Relaxed crystal structures

Ir3Si (I4/mcm), relaxed in PBEsol:
{"group": "I4/mcm", "cell": {"a": 5.222, "c": 7.972}, "sites": [["Ir", "4a", 0, 0, 0.25], ["Ir", "8h", 0.1853, 0.6853, 0], ["Si", "4b", 0, 0.5, 0.25]]}

Sc3Si (Pm-3m), relaxed in r2SCAN:
{"group": "Pm-3m", "cell": {"a": 4.334}, "sites": [["Sc", "3c", 0, 0.5, 0.5], ["Si", "1a", 0, 0, 0]]}
